Relaxed structures: amorphous Hf56Zr28Si16 oxide

A learned potential made each cell by melting and quenching, and DFT then relaxed it at 0 K.

A cell of the glass, with its volume free (Hf19O66Si5Zr9), relaxed in r2SCAN+rVV10:
99
Lattice="10.6988 0 0 0 10.6988 0 0 0 10.6988" pbc="T T T"
O 6.952 0.607 0.103
O 6.081 3.165 0.135
Zr 10.457 6.321 0.198
O 8.681 2.891 0.404
O 3.174 6.378 0.478
O 8.784 7.535 0.535
O 1.73 10.115 0.831
O 1.125 2.25 0.902
O 4.602 10.657 0.919
Hf 5.191 6.882 1.139
Hf 3.017 4.32 1.185
Hf 7.173 4.568 1.291
O 0.912 4.927 1.316
O 6.392 8.694 1.296
O 3.725 2.371 1.412
Zr 5.689 1.681 1.495
O 9.142 5.153 1.555
Hf 10.174 3.192 1.72
O 4.855 4.939 1.709
Zr 1.994 8.166 1.846
Hf 2.449 0.871 2.048
O 0.067 7.298 2.088
O 4.032 8.287 2.138
O 6.874 6.303 2.213
O 9.669 1.499 2.601
Hf 8.504 7.464 2.625
O 6.765 0.425 2.846
O 6.788 3.18 2.808
O 9.093 9.31 2.769
Hf 5.421 9.584 2.915
O 2.417 4.163 3.12
O 4.2 0.582 3.23
O 2.256 6.753 3.33
O 1.828 9.721 3.293
Hf 0.495 5.684 3.383
O 10.382 3.803 3.624
Zr 8.687 0.22 3.682
O 1.87 1.701 3.83
O 6.873 8.323 3.898
O 9.372 6.41 4.162
O 4.975 6.54 4.221
O 4.781 3.475 4.43
Si 6.434 3.562 4.403
Zr 3.407 5.339 4.472
O 7.163 4.93 4.806
Hf 3.737 1.657 4.893
Si 1.377 9.782 4.867
Si 5.775 7.698 4.969
O 10.575 10.431 5.001
Zr 0.876 3.082 5.132
O 4.803 9.01 5.084
O 1.263 5.125 5.204
O 6.921 2.465 5.467
O 1.38 8.316 5.582
O 8.043 0.225 5.673
O 2.502 10.641 5.739
Hf 8.297 6.047 6.012
O 4.901 0.678 6.135
O 2.753 2.895 6.064
O 10.218 2.176 6.218
O 6.581 7.289 6.32
O 9.13 7.868 6.327
O 3.646 5.433 6.407
Hf 9.715 0.374 6.818
Zr 6.642 1.255 7.032
O 9.994 5.465 7.029
Zr 3.938 9.67 7.008
Zr 0.163 7.714 7.072
O 4.368 7.765 7.559
O 1.205 3.62 7.749
Hf 3.394 4.054 7.704
O 0.131 9.642 7.73
O 5.066 2.953 7.812
O 7.261 5.406 7.795
O 8.108 0.227 8.109
Si 0.357 4.952 8.118
O 1.482 6.183 8.19
Hf 6.069 6.986 8.364
O 5.305 10.363 8.374
O 7.578 2.567 8.517
O 2.491 9.009 8.539
O 4.591 5.491 8.778
O 10.437 1.274 9.004
Hf 6.287 4.034 9
O 9.836 7.444 9.054
O 2.274 0.882 9.236
Hf 3.043 7.157 9.235
O 7.317 8.477 9.243
Hf 1.288 2.488 9.574
O 10.509 4.625 9.605
Hf 1.024 10.016 9.592
Hf 8.556 1.293 9.806
O 2.797 3.833 9.802
Si 8.825 8.447 9.875
O 4.866 7.89 10.005
O 9.524 9.888 10.18
O 6.594 5.726 10.332
Hf 5.786 9.763 10.267
O 1.3 7.832 10.478

A cell of the glass, with its volume free (Hf19O66Si5Zr9), relaxed in r2SCAN+rVV10:
99
Lattice="10.7013 0 0 0 10.7013 0 0 0 10.7013" pbc="T T T"
O 2.061 2.798 0.022
O 3.436 10.63 0.008
O 6.489 3.555 0.393
O 5.58 6.351 0.361
O 9.44 2.543 0.458
O 8.715 5.192 0.534
O 8.628 10.238 0.628
O 3.832 4.421 0.977
O 5.747 0.436 1.127
O 1.377 0.334 1.332
Hf 7.364 6.717 1.254
Hf 2.022 8.953 1.257
Si 2.689 3.286 1.444
O 3.831 7.841 1.396
Zr 10.614 5.407 1.63
O 0.017 8.929 1.632
Hf 7.873 3.341 1.762
O 1.509 6.89 1.934
Zr 10.115 0.428 2.073
O 6.553 8.373 2.111
Hf 7.228 10.338 2.112
O 1.652 4.353 2.151
Hf 3.277 5.963 2.23
O 9.216 6.938 2.266
O 3.188 2.12 2.386
O 8.26 1.4 2.546
O 6.977 5.18 2.589
O 9.547 4.153 2.801
Si 9.893 8.262 2.884
O 2.985 9.661 2.942
O 0.314 1.994 3.013
O 8.875 9.49 3.201
Zr 4.758 8.71 3.324
O 4.794 6.66 3.501
Hf 2.186 0.836 3.565
O 6.356 2.881 3.631
O 3.674 4.555 3.747
O 5.982 10.344 3.735
O 0.438 10.38 3.765
Hf 5.686 4.732 4.059
O 10.684 7.683 4.188
Zr 10.491 3.383 4.441
O 3.892 0.71 4.768
Zr 5.798 1.319 4.89
O 1.684 2.373 5.03
O 0.913 5.007 5.012
O 4.229 8.584 5.319
O 9.091 4.783 5.406
Hf 0.198 9.359 5.479
Hf 2.798 4.169 5.569
O 7.699 10.461 5.698
O 1.873 10.524 5.775
O 4.565 3.102 5.856
O 6.233 5.423 5.867
O 9.17 8.25 6.041
O 9.893 2.332 6.13
Hf 10.297 6.332 6.074
O 3.308 5.843 6.442
O 7.121 2.411 6.463
O 1.076 7.878 6.524
O 6.538 8.135 6.473
Si 7.821 9.026 6.532
Hf 3.684 10.109 6.55
Hf 4.913 6.993 6.7
O 5.291 0.545 6.828
O 10.342 0.001 6.902
Zr 1.101 1.533 6.865
Hf 8.554 1.012 7.017
Zr 7.755 4.461 6.951
O 1.92 3.409 7.269
O 8.696 6.169 7.526
Zr 5.15 2.422 7.799
O 3.639 8.369 7.839
O 0.56 5.664 7.871
O 8.146 9.674 8.016
O 2.609 0.713 8.079
O 6.348 3.965 8.385
Hf 1.703 7.39 8.396
O 5.325 6.435 8.589
O 9.062 3.941 8.749
O 8.592 1.368 8.954
O 0.38 2.287 8.96
O 3.857 3.574 8.962
Hf 1.872 4.241 9.089
O 10.55 7.761 9.192
O 5.33 1.276 9.386
O 2.844 5.991 9.391
Hf 9.49 5.96 9.392
Si 9.515 2.56 9.543
Hf 9.241 9.31 9.685
O 0.236 10.363 9.753
Zr 4.402 7.753 9.92
O 5.546 9.34 9.911
Hf 1.762 0.84 10.017
Hf 5.276 4.639 9.99
O 2.339 8.405 10.053
O 8.281 7.507 10.25
Si 5.036 0.111 10.435
O 0.426 5.117 10.398
